Relaxed point defects in Ba6Lu2Al4O15 (P2/c)

Each is one defect in a periodic cell, named by the atoms that it adds and removes. Nearby atoms may have rearranged, and its site needn't be the most stable one. Unless it was free, the lattice is the bulk crystal's, which may come from another functional.

Al in place of one O atom (Al17Ba24Lu8O59, charge +5), relaxed in r2SCAN:
108
Lattice="7.7887 -5.8698 -0.0074 7.7887 5.8698 -0.0074 -0.5234 0 18.2741" pbc="T T T"
O 5.971 -3.002 0.022
O 1.848 -0.069 0.015
O 6.028 -0.134 0.022
O 5.894 2.883 0.039
Al 1.891 1.4 1.032
Al 9.723 1.355 1.012
Ba 3.873 -1.606 1.578
Ba 11.645 -1.583 1.564
O 3.555 1.432 1.649
Lu 13.572 1.378 1.627
Ba 7.951 -1.529 1.729
Lu 5.86 1.4 1.692
O 11.353 1.406 1.655
Ba 7.989 4.34 1.712
O 8.115 -4.385 1.823
O 8.156 1.444 1.838
O 5.804 -0.27 3.046
O 13.608 -0.288 2.991
O 5.583 -3.067 3.317
O 2.291 -1.031 3.418
O 10.069 -1.037 3.419
O 5.591 2.798 3.353
Al 5.929 -1.588 4.224
Al 5.945 4.298 4.212
Ba 7.646 -4.544 4.55
O 7.658 4.135 4.548
O 7.643 -1.749 4.562
Ba 3.759 1.072 4.567
Ba 11.538 1.081 4.555
Ba 7.663 1.326 4.573
Al 9.355 -1.549 4.903
Al 9.368 4.327 4.894
O 9.744 -3.033 5.75
O 5.2 -1.06 5.691
O 13.019 -1.007 5.665
O 9.733 2.843 5.747
O 1.692 -0.214 6.08
O 9.469 -0.213 6.072
O 7.15 -4.292 7.25
O 7.137 1.584 7.248
Lu 9.473 -4.381 7.448
Ba 7.316 -1.419 7.441
O 11.713 1.503 7.435
Ba 7.341 4.432 7.41
Ba 11.432 -1.474 7.55
O 3.932 1.508 7.51
Lu 9.471 1.497 7.453
Ba 3.631 -1.473 7.59
Al 5.571 -4.37 8.044
Al 5.595 1.494 8.106
O 9.409 -2.845 9.051
O 13.438 0.047 9.085
O 5.626 0.052 9.141
O 9.405 0.053 9.114
O 9.366 3.045 9.066
O 5.589 -2.982 9.206
O 1.558 0.053 9.175
O 5.604 2.849 9.306
Al 9.44 -1.41 10.094
Al 9.365 4.449 10.162
Ba 3.53 1.508 10.448
Ba 7.583 -4.298 10.474
Ba 11.292 1.612 10.461
Lu 13.341 -1.332 10.637
Ba 7.678 1.482 10.607
Lu 5.495 -1.4 10.706
O 3.2 -1.376 10.942
O 11.069 -1.426 10.858
O 7.875 -1.45 10.96
O 7.812 4.378 11.074
O 13.389 0.303 12.119
O 5.47 0.293 12.183
O 5.49 -2.745 12.475
O 9.635 1.373 12.534
Al 5.908 -4.245 13.244
O 4.909 3.143 13.183
O 7.713 -4.162 13.322
Ba 11.22 -0.42 13.376
Al 5.576 1.482 13.407
Ba 7.517 -1.28 13.5
Ba 3.582 -1.508 13.803
Ba 7.294 4.503 13.757
O 7.197 1.638 13.955
Al 8.947 1.594 14.104
Al 9.099 -4.328 14.259
O 9.952 -2.872 14.539
Al 3.947 2.89 14.691
O 4.469 1.207 14.767
O 12.993 1.253 14.765
O 9.401 3.031 14.948
O 1.513 0.128 15.135
O 9.275 0.175 15.151
O 11.891 -1.887 16.032
O 6.965 -1.612 16.292
O 7.018 4.3 16.443
O 3.783 -1.556 16.566
Lu 9.101 -1.486 16.651
Lu 9.233 4.311 16.713
Ba 7.04 -4.565 16.843
Ba 7.143 1.418 16.81
Ba 11.252 1.486 16.771
Ba 3.467 1.144 17.172
Al 5.439 4.263 17.222
Al 5.43 -1.577 17.264
O 9.172 -3.127 18.047
O 9.158 2.739 18.148
O 9.16 -0.091 18.201
O 13.011 -0.129 18.151

Al in place of one O atom (Al17Ba24Lu8O59, charge -1), loosely relaxed in r2SCAN:
108
Lattice="7.7887 -5.8698 -0.0074 7.7887 5.8698 -0.0074 -0.5234 0 18.2741" pbc="T T T"
O 1.8 0.001 0.037
O 9.622 -0.001 0.015
O 13.782 0.012 0
O 6.048 -2.852 0.149
O 6.069 0.015 0.059
O 5.961 3.024 0.105
Al 9.68 -4.411 1.025
Al 9.684 1.458 1.036
Ba 3.856 -1.497 1.47
Ba 11.641 -1.485 1.476
Lu 5.855 -4.4 1.635
O 3.565 1.478 1.646
Lu 5.835 1.481 1.64
O 11.366 1.474 1.632
Ba 7.984 -1.44 1.693
Ba 7.971 4.419 1.663
O 8.186 -4.33 1.991
O 8.176 1.533 1.98
O 13.562 -0.203 3.033
O 5.772 -0.194 3.059
O 5.555 -3.02 3.377
O 2.322 -1.115 3.423
O 10.111 -1.018 3.432
O 5.534 2.85 3.382
Al 5.907 -1.519 4.22
Al 5.901 4.352 4.213
O 7.63 -1.663 4.542
Ba 3.701 1.088 4.53
Ba 11.49 1.141 4.538
O 7.618 4.19 4.532
Ba 7.575 -4.494 4.608
Ba 7.593 1.383 4.607
Al 9.341 -1.495 4.898
Al 9.326 4.352 4.894
O 9.703 -2.99 5.726
O 5.194 -1.014 5.704
O 12.979 -0.975 5.676
O 9.669 2.886 5.783
O 1.657 -0.138 5.989
O 9.444 -0.158 6.057
O 7.086 -4.263 7.237
O 7.125 1.612 7.233
O 11.701 1.507 7.346
Lu 9.459 -4.361 7.447
O 3.922 1.447 7.373
Ba 7.303 -1.398 7.5
Lu 9.476 1.53 7.516
Ba 7.286 4.467 7.536
Ba 11.409 -1.421 7.589
Ba 3.608 -1.412 7.667
Al 5.516 -4.33 8.085
Al 5.556 1.514 8.068
O 1.432 -0.031 8.922
O 9.382 -2.834 9.003
O 5.518 -2.883 9.122
O 9.353 0.032 9.098
O 5.681 0.117 9.149
O 13.318 0.118 9.144
O 5.457 2.961 9.079
O 9.482 3.025 9.112
Al 9.392 -1.426 10.101
Al 9.264 4.526 10.121
Ba 7.569 -4.385 10.606
Ba 3.601 1.644 10.575
O 7.565 4.2 10.612
Lu 5.543 -1.393 10.746
Lu 13.243 -1.438 10.71
O 3.296 -1.15 10.71
Ba 7.649 1.511 10.744
Ba 11.31 1.552 10.697
O 10.988 -1.456 10.847
O 7.832 -1.515 10.918
O 5.456 -2.929 12.33
Al 2.291 -0.455 12.261
O 5.675 0.128 12.285
O 13.327 0.13 12.26
O 5.317 2.946 12.437
O 9.827 0.872 12.622
Al 5.819 -4.348 13.305
Al 5.704 1.499 13.392
Ba 7.679 -1.381 13.535
O 7.55 -4.249 13.607
Ba 7.48 4.434 13.611
Ba 11.383 -1.13 13.749
O 7.449 1.734 13.711
Al 1.53 1.449 13.996
Al 9.161 1.518 14.083
Ba 4.149 -1.566 14.325
O 12.773 1.399 14.808
O 9.517 -2.907 14.965
O 5.076 1.084 14.951
O 9.564 2.914 15.08
O 9.281 0.162 15.233
O 1.475 0.208 15.301
O 6.883 -1.528 16.309
O 6.902 4.351 16.337
Ba 7.142 -4.395 16.548
Lu 9.219 -1.482 16.647
O 11.525 -1.441 16.62
Ba 7.137 1.461 16.622
Lu 9.201 4.405 16.664
Ba 3.422 1.483 16.807
O 3.721 -1.456 16.874
Ba 11.21 1.456 16.856
Al 5.397 4.421 17.277
Al 5.445 -1.448 17.361
O 9.103 -2.999 18.212
O 9.095 2.872 18.239

Al in place of one O atom (Al17Ba24Lu8O59, charge -3), loosely relaxed in r2SCAN:
108
Lattice="7.7887 -5.8698 -0.0074 7.7887 5.8698 -0.0074 -0.5234 0 18.2741" pbc="T T T"
O 5.972 0.038 0.041
O 9.631 0.024 0.037
O 13.683 0.016 0.041
O 9.623 2.889 -0.003
O 5.918 3.036 0.144
O 5.938 -2.814 0.168
O 1.837 -0.036 0.157
Al 9.688 -4.399 1.05
Al 9.679 1.474 1.056
Ba 3.832 -1.472 1.461
Ba 11.619 -1.481 1.47
Ba 7.959 -1.431 1.633
Lu 5.801 1.484 1.64
Lu 5.797 -4.385 1.661
O 3.545 1.518 1.731
O 11.333 1.497 1.71
Ba 7.947 4.418 1.652
O 8.14 -4.3 1.939
O 8.142 1.536 1.951
O 5.795 -0.223 3.037
O 13.577 -0.217 3.039
O 5.566 -3.043 3.414
O 2.313 -1.094 3.412
O 10.095 -0.991 3.407
O 5.567 2.835 3.402
Al 5.948 -1.534 4.216
Al 5.931 4.339 4.228
O 7.669 -1.691 4.519
O 7.648 4.184 4.539
Ba 7.654 -4.531 4.568
Ba 3.768 1.065 4.569
Ba 11.539 1.104 4.577
Ba 7.653 1.352 4.575
Al 9.38 -1.523 4.881
Al 9.36 4.33 4.892
O 9.755 -3.035 5.67
O 5.256 -0.994 5.691
O 12.984 -0.992 5.673
O 9.718 2.84 5.734
O 1.733 -0.171 5.987
O 9.51 -0.201 6.047
O 7.166 -4.346 7.151
O 7.187 1.568 7.152
Lu 9.524 -4.389 7.447
O 4.001 1.475 7.359
O 11.759 1.503 7.362
Ba 7.367 -1.42 7.482
Lu 9.495 1.503 7.516
Ba 11.487 -1.452 7.638
Ba 7.414 4.436 7.609
Ba 3.664 -1.481 7.669
Al 5.616 -4.379 8.032
Al 5.649 1.5 8.037
O 9.404 -2.827 8.943
O 1.562 -0.042 8.918
O 5.733 -2.937 9.045
O 9.395 3.007 9.041
O 9.375 0.001 9.081
O 5.782 0.084 9.086
O 13.408 0.066 9.083
O 5.634 2.95 9.052
Al 9.442 -1.462 10.099
Al 1.686 -1.308 10.231
O 3.507 -1.559 10.333
Ba 3.703 1.525 10.503
Ba 7.6 -4.403 10.597
Ba 11.384 1.558 10.595
Lu 5.604 -1.441 10.689
O 7.709 4.257 10.691
Lu 5.569 4.414 10.724
O 11.08 -1.46 10.751
Ba 7.724 1.524 10.781
O 7.919 -1.548 10.971
O 5.697 0.132 12.181
O 13.38 0.167 12.206
O 5.392 -2.941 12.32
Al 1.97 0.133 12.415
O 5.33 2.933 12.377
O 9.874 1.061 12.582
Al 5.668 1.473 13.335
Al 5.653 -4.35 13.359
Ba 7.477 -1.373 13.638
Ba 11.246 -1.168 13.619
O 7.42 1.732 13.662
Ba 7.308 4.489 13.762
O 7.204 -4.02 14.099
Ba 3.902 -1.453 14.072
Al 9.125 1.554 14.061
Al 8.98 -4.357 14.168
O 12.463 1.095 14.716
O 5.152 0.944 14.92
O 9.44 -2.828 15.009
O 9.461 2.957 15.09
O 9.223 0.196 15.218
O 1.306 0.361 15.573
O 6.913 -1.496 16.456
O 6.896 4.361 16.483
O 11.485 -1.469 16.648
Ba 7.115 1.472 16.611
Ba 7.027 -4.361 16.701
Lu 9.206 -1.458 16.654
Ba 3.407 1.517 16.688
Lu 9.173 4.443 16.704
O 3.68 -1.438 16.77
Ba 11.16 1.481 16.799
Al 5.37 -1.42 17.323
Al 13.13 -1.444 17.301
O 9.113 -2.997 18.23

Al in place of one O atom (Al17Ba24Lu8O59, charge +2, atomic moments summing to 0.4 μB), relaxed in r2SCAN:
108
Lattice="7.7887 -5.8698 -0.0074 7.7887 5.8698 -0.0074 -0.5234 0 18.2741" pbc="T T T"
O 1.818 -0.009 0.04
O 6.024 -0.001 0.023
O 13.724 0.002 0.006
O 6.024 -2.874 0.124
O 5.915 2.998 0.082
Al 9.681 -4.415 1.024
Al 9.675 1.432 1.019
Ba 3.852 -1.508 1.485
Ba 11.63 -1.497 1.491
Lu 5.828 -4.406 1.64
Lu 5.83 1.468 1.624
O 11.344 1.462 1.636
Ba 7.975 -1.454 1.67
O 3.553 1.492 1.664
Ba 7.962 4.41 1.651
O 8.163 -4.324 1.945
O 8.152 1.518 1.929
O 5.788 -0.208 3.034
O 13.576 -0.207 3.038
O 5.557 -3.029 3.383
O 2.31 -1.047 3.414
O 10.098 -0.997 3.423
O 5.572 2.844 3.367
Al 5.928 -1.522 4.202
Al 5.923 4.343 4.205
Ba 3.728 1.121 4.477
Ba 11.515 1.117 4.504
Ba 7.623 1.365 4.549
Ba 7.616 -4.495 4.555
O 7.643 -1.683 4.56
O 7.638 4.193 4.57
Al 9.358 -1.506 4.887
Al 9.358 4.358 4.883
O 9.744 -2.99 5.729
O 5.227 -0.968 5.68
O 12.994 -1.004 5.679
O 9.728 2.889 5.772
O 1.714 -0.164 6.04
O 9.481 -0.192 6.074
O 7.16 1.586 7.209
O 7.13 -4.278 7.251
Lu 9.499 -4.337 7.423
Ba 7.326 -1.401 7.449
O 11.722 1.497 7.432
Ba 7.29 4.477 7.371
Ba 3.688 -1.461 7.517
Lu 9.472 1.491 7.458
O 3.97 1.57 7.524
Ba 11.438 -1.437 7.582
Al 5.567 -4.363 8.098
Al 5.646 1.525 8.115
O 9.369 -2.839 9.037
O 1.536 0.039 8.988
O 9.365 0.052 9.121
O 9.349 3.004 9.055
O 5.567 -2.933 9.184
O 5.664 0.08 9.15
O 13.448 0.076 9.172
O 5.736 2.92 9.256
Al 1.618 -1.396 9.921
Al 9.403 -1.414 10.093
Ba 3.641 1.605 10.499
Ba 7.576 -4.303 10.578
Ba 11.335 1.519 10.627
Lu 5.59 -1.396 10.748
O 11.048 -1.46 10.788
Lu 13.204 -1.414 10.766
Ba 7.694 1.466 10.798
O 3.106 -1.21 10.932
O 7.851 -1.471 10.964
O 8.25 4.662 11.256
Al 1.936 -0.624 12.222
O 13.283 0.149 12.246
O 5.526 0.176 12.211
O 5.43 -2.898 12.33
O 5.316 2.984 12.439
O 9.835 1.028 12.587
Al 5.778 -4.329 13.288
Al 5.654 1.501 13.36
O 7.527 -4.289 13.5
Ba 7.57 -1.369 13.625
O 7.388 1.687 13.699
Ba 11.302 -1.042 13.771
Ba 7.242 4.416 13.886
Al 9.195 -4.449 14.033
Al 9.111 1.541 14.076
Ba 4.01 -1.544 14.255
O 9.519 -2.894 14.812
O 12.773 1.426 14.805
O 4.937 1.052 14.858
O 9.479 2.971 15.023
O 9.257 0.167 15.194
O 1.473 0.197 15.291
O 6.853 -1.551 16.272
O 6.891 4.357 16.415
Lu 9.231 -1.491 16.638
O 11.511 -1.449 16.559
Ba 7.1 -4.407 16.665
Ba 7.101 1.43 16.654
Lu 9.212 4.396 16.708
O 3.717 -1.499 16.789
Ba 3.423 1.479 16.83
Ba 11.197 1.451 16.861
Al 5.42 -1.471 17.336
Al 13.139 -1.459 17.287
O 9.1 -3.031 18.156
O 9.089 -0.019 18.246
O 9.09 2.836 18.204

Al in place of one O atom (Al17Ba24Lu8O59, charge +4, atomic moments summing to 0.3 μB), relaxed in r2SCAN:
108
Lattice="7.7887 -5.8698 -0.0074 7.7887 5.8698 -0.0074 -0.5234 0 18.2741" pbc="T T T"
O 5.987 -2.99 0.016
O 1.821 -0.066 0.031
O 6.017 -0.121 0.022
O 5.897 2.901 0.044
Al 1.872 1.407 1.038
Al 9.719 1.36 0.991
Ba 11.645 -1.574 1.543
Ba 3.869 -1.607 1.56
O 3.544 1.434 1.65
O 11.352 1.409 1.642
Lu 13.59 1.378 1.599
Ba 7.953 -1.523 1.703
Lu 5.852 1.402 1.677
Ba 7.986 4.339 1.691
O 8.158 1.436 1.838
O 8.117 -4.373 1.865
O 5.797 -0.265 3.045
O 13.604 -0.285 2.985
O 5.583 -3.067 3.307
O 2.299 -1.045 3.419
O 10.081 -1.047 3.418
O 5.591 2.796 3.352
Al 5.928 -1.589 4.214
Al 5.944 4.298 4.205
Ba 11.542 1.08 4.54
O 7.657 4.138 4.548
Ba 7.641 -4.544 4.551
O 7.644 -1.74 4.554
Ba 3.757 1.068 4.563
Ba 7.658 1.325 4.566
Al 9.357 -1.552 4.899
Al 9.369 4.322 4.895
O 5.195 -1.078 5.686
O 13.012 -1.013 5.66
O 9.732 2.833 5.743
O 9.739 -3.036 5.752
O 1.697 -0.222 6.084
O 9.476 -0.216 6.068
O 7.153 -4.297 7.233
O 7.13 1.582 7.244
Ba 7.318 -1.424 7.445
Ba 7.342 4.427 7.417
Lu 9.475 -4.386 7.461
O 3.938 1.503 7.497
Lu 9.473 1.491 7.456
O 11.725 1.503 7.455
Ba 3.64 -1.471 7.605
Ba 11.437 -1.481 7.56
Al 5.591 -4.371 8.06
Al 5.592 1.492 8.121
O 9.399 -2.847 9.052
O 5.64 0.047 9.148
O 9.389 0.046 9.11
O 13.461 0.043 9.092
O 9.352 3.04 9.052
O 5.628 -2.986 9.217
O 1.548 0.049 9.176
O 5.608 2.848 9.313
Al 9.44 -1.414 10.096
Al 9.368 4.441 10.154
Ba 3.516 1.496 10.523
Ba 11.311 1.616 10.467
Ba 7.61 -4.31 10.562
Lu 13.346 -1.334 10.643
Ba 7.684 1.477 10.64
Lu 5.508 -1.404 10.718
O 11.082 -1.413 10.826
O 3.228 -1.414 10.875
O 7.893 -1.453 10.992
O 7.816 4.361 11.067
O 13.389 0.301 12.129
O 5.458 0.282 12.213
O 5.453 -2.753 12.472
O 9.681 1.4 12.521
O 4.886 3.131 13.19
Al 5.854 -4.242 13.279
Ba 11.193 -0.459 13.37
Al 5.59 1.491 13.423
O 7.61 -4.127 13.53
Ba 7.503 -1.341 13.547
Ba 3.533 -1.439 13.77
Ba 7.308 4.529 13.753
O 7.233 1.671 13.879
Al 9.247 -4.432 14.008
Al 8.969 1.603 14.084
O 9.934 -2.917 14.64
Al 3.932 2.876 14.719
O 12.862 1.231 14.756
O 4.61 1.245 14.876
O 9.404 3.031 14.952
O 9.261 0.176 15.134
O 1.491 0.156 15.18
O 11.879 -1.865 16.045
O 6.964 -1.586 16.299
O 7.01 4.294 16.421
O 3.778 -1.545 16.573
Lu 9.121 -1.508 16.625
Ba 7.074 -4.537 16.696
Lu 9.222 4.337 16.692
Ba 7.13 1.42 16.767
Ba 11.241 1.5 16.769
Ba 3.422 1.151 17.162
Al 5.439 4.278 17.214
Al 5.427 -1.562 17.26
O 9.151 -3.106 18.078
O 13.037 -0.111 18.142
O 9.142 2.756 18.15
O 9.169 -0.088 18.183

Al in place of one O atom (Al17Ba24Lu8O59, charge -2, atomic moments summing to 0.3 μB), loosely relaxed in r2SCAN:
108
Lattice="7.7887 -5.8698 -0.0074 7.7887 5.8698 -0.0074 -0.5234 0 18.2741" pbc="T T T"
O 9.625 -2.97 -0.011
O 1.794 0.026 0.015
O 9.613 0.012 0.038
O 13.79 0.009 0.003
O 6.089 0.018 0.081
O 5.975 3.033 0.109
O 6.064 -2.849 0.17
Al 9.677 -4.405 1.033
Al 9.682 1.474 1.045
Ba 3.854 -1.491 1.473
Ba 11.639 -1.476 1.459
Lu 5.859 -4.404 1.635
O 3.568 1.47 1.646
Lu 5.838 1.487 1.644
O 11.366 1.487 1.64
Ba 7.99 -1.433 1.706
Ba 7.973 4.434 1.657
O 8.187 -4.345 2.005
O 8.179 1.551 2
O 13.553 -0.203 3.033
O 5.767 -0.188 3.063
O 5.555 -3.018 3.377
O 2.313 -1.095 3.425
O 10.119 -1.031 3.435
O 5.523 2.854 3.385
Al 5.905 -1.516 4.222
Al 5.891 4.356 4.215
O 7.628 -1.656 4.534
Ba 3.7 1.087 4.54
Ba 11.492 1.143 4.537
O 7.608 4.199 4.528
Ba 7.567 -4.5 4.616
Ba 7.574 1.388 4.622
Al 9.337 -1.498 4.9
Al 9.315 4.353 4.893
O 9.691 -3 5.717
O 5.188 -1.014 5.702
O 12.958 -0.974 5.674
O 9.66 2.868 5.743
O 9.443 -0.159 6.049
O 1.65 -0.147 6.001
O 7.073 -4.268 7.225
O 7.093 1.628 7.231
O 3.909 1.452 7.343
O 11.695 1.543 7.331
Lu 9.459 -4.359 7.458
Ba 7.29 -1.392 7.52
Lu 9.472 1.536 7.501
Ba 11.404 -1.418 7.614
Ba 7.261 4.476 7.565
Ba 3.608 -1.406 7.694
Al 5.507 -4.317 8.089
Al 5.521 1.519 8.08
O 1.425 -0.004 8.942
O 9.362 -2.817 8.987
O 9.408 3.04 9.047
O 5.554 -2.887 9.132
O 9.344 0.048 9.076
O 5.684 0.114 9.133
O 13.286 0.129 9.13
O 5.413 2.946 9.104
Al 9.382 -1.407 10.088
Al 9.234 4.511 10.105
O 3.34 -1.213 10.541
O 7.501 4.28 10.52
Ba 7.604 -4.391 10.656
Lu 5.545 -1.378 10.748
Lu 13.194 -1.413 10.699
Ba 7.62 1.547 10.722
Ba 3.493 1.636 10.711
O 7.802 -1.463 10.848
O 10.989 -1.42 10.791
Ba 11.271 1.614 10.77
Al 2.458 -0.791 12.237
O 5.519 -2.933 12.325
O 5.716 0.139 12.295
O 13.274 0.129 12.287
O 5.341 2.947 12.42
O 9.79 0.722 12.646
Al 5.814 -4.356 13.323
Al 5.737 1.514 13.392
Ba 7.782 -1.417 13.452
Ba 7.552 4.454 13.526
O 7.547 -4.342 13.627
Ba 11.354 -1.24 13.737
O 7.469 1.752 13.725
Al 1.564 1.455 13.924
Al 9.184 1.507 14.075
Ba 4.306 -1.544 14.416
O 12.778 1.518 14.838
O 5.067 1.16 14.95
O 9.442 -2.988 15.102
O 9.582 2.871 15.132
O 1.566 0.154 15.214
O 9.282 0.16 15.255
O 6.877 -1.51 16.323
O 6.908 4.367 16.32
Ba 7.183 -4.396 16.498
O 11.528 -1.441 16.625
Ba 7.145 1.475 16.599
Lu 9.214 4.41 16.641
Lu 9.198 -1.477 16.661
Ba 3.404 1.501 16.808
O 3.72 -1.444 16.925
Ba 11.206 1.438 16.859
Al 5.405 4.424 17.267
Al 5.453 -1.445 17.391
O 9.09 2.89 18.253

Al in place of one Ba atom (Al17Ba23Lu8O60, charge +1), relaxed in r2SCAN:
108
Lattice="7.7887 -5.8698 -0.0074 7.7887 5.8698 -0.0074 -0.5234 0 18.2741" pbc="T T T"
O 6.004 -2.839 0.055
O 5.966 3.047 0.067
Al 9.712 -4.384 0.978
Al 9.706 1.498 0.986
Ba 3.883 -1.479 1.451
Ba 11.644 -1.454 1.475
Lu 5.858 -4.38 1.604
O 3.578 1.482 1.626
Lu 5.837 1.496 1.618
O 11.376 1.497 1.595
Ba 7.993 4.444 1.627
Ba 7.985 -1.422 1.658
O 8.198 -4.34 1.911
O 8.196 1.577 1.942
O 5.806 -0.188 3.033
O 13.592 -0.198 3.003
O 5.574 -3.021 3.337
O 2.349 -1.137 3.418
O 5.568 2.848 3.363
O 10.12 -1.015 3.468
Al 5.917 -1.528 4.191
Al 5.921 4.359 4.189
O 7.632 -1.681 4.539
Ba 3.721 1.09 4.541
Ba 11.51 1.123 4.525
O 7.64 4.193 4.543
Ba 7.623 -4.496 4.591
Ba 7.575 1.375 4.619
Al 9.336 -1.525 4.92
Al 9.364 4.313 4.887
O 5.179 -1.042 5.669
O 12.981 -0.991 5.658
O 9.693 -3.028 5.76
O 9.631 2.827 5.806
O 1.716 -0.21 6.041
O 9.399 -0.206 6.12
O 7.113 -4.37 7.251
O 3.935 1.518 7.409
Ba 7.405 4.445 7.392
Ba 7.289 -1.515 7.507
Lu 1.753 1.445 7.536
O 11.718 1.461 7.459
Ba 3.649 -1.511 7.624
Ba 11.412 -1.524 7.566
Lu 9.488 1.46 7.561
O 6.977 1.765 7.697
Al 13.362 1.396 8.123
Al 5.358 1.401 8.419
O 9.323 -2.824 8.97
O 5.584 -0.202 9.064
O 13.405 -0.153 9.058
O 1.519 -0.093 9.07
O 9.407 2.963 9.092
O 9.501 -0.014 9.204
O 5.63 -3.131 9.305
O 4.956 2.443 9.907
Al 9.392 -1.503 10.142
Al 9.424 4.386 10.144
Ba 7.799 -4.341 10.618
Ba 7.673 1.344 10.726
Ba 11.341 1.513 10.665
Lu 5.424 -1.456 10.774
Lu 5.691 4.46 10.758
O 10.947 -1.742 11.013
O 3.195 -1.606 10.967
O 7.834 -1.517 10.971
O 7.83 4.297 10.996
Al 3.773 2.475 11.379
O 5.598 0.185 12.219
O 13.329 0.166 12.161
O 2.548 1.633 12.356
O 5.412 -2.853 12.519
O 5.102 2.97 12.525
O 9.783 0.95 12.578
Al 5.859 -4.346 13.283
O 7.641 -4.271 13.366
Al 5.678 1.502 13.377
Ba 7.513 -1.347 13.604
O 7.379 1.814 13.667
Ba 7.442 4.546 13.736
Ba 3.659 -1.168 13.762
Ba 11.338 -0.956 13.831
Al 9.344 -4.24 13.857
Al 9.089 1.571 14.031
O 12.98 1.081 14.809
O 9.5 -2.817 14.878
O 1.635 0.21 14.945
O 4.99 1.028 14.872
O 9.517 3.059 14.854
O 9.251 0.271 15.225
O 6.932 -1.513 16.299
O 6.948 4.376 16.325
Ba 7.185 -4.369 16.597
O 3.753 -1.472 16.601
Lu 1.504 -1.436 16.601
Lu 9.226 -1.424 16.637
O 11.538 -1.42 16.578
Ba 7.115 1.485 16.636
Ba 3.448 1.537 16.782
Ba 11.277 1.524 16.771
Al 5.419 -1.429 17.24
Al 13.2 -1.415 17.237
O 9.143 2.899 18.135
O 9.136 -2.959 18.178
O 9.096 0.039 18.25
O 13.274 0.047 18.228
O 1.338 0.07 18.172
O 5.474 0.026 18.257
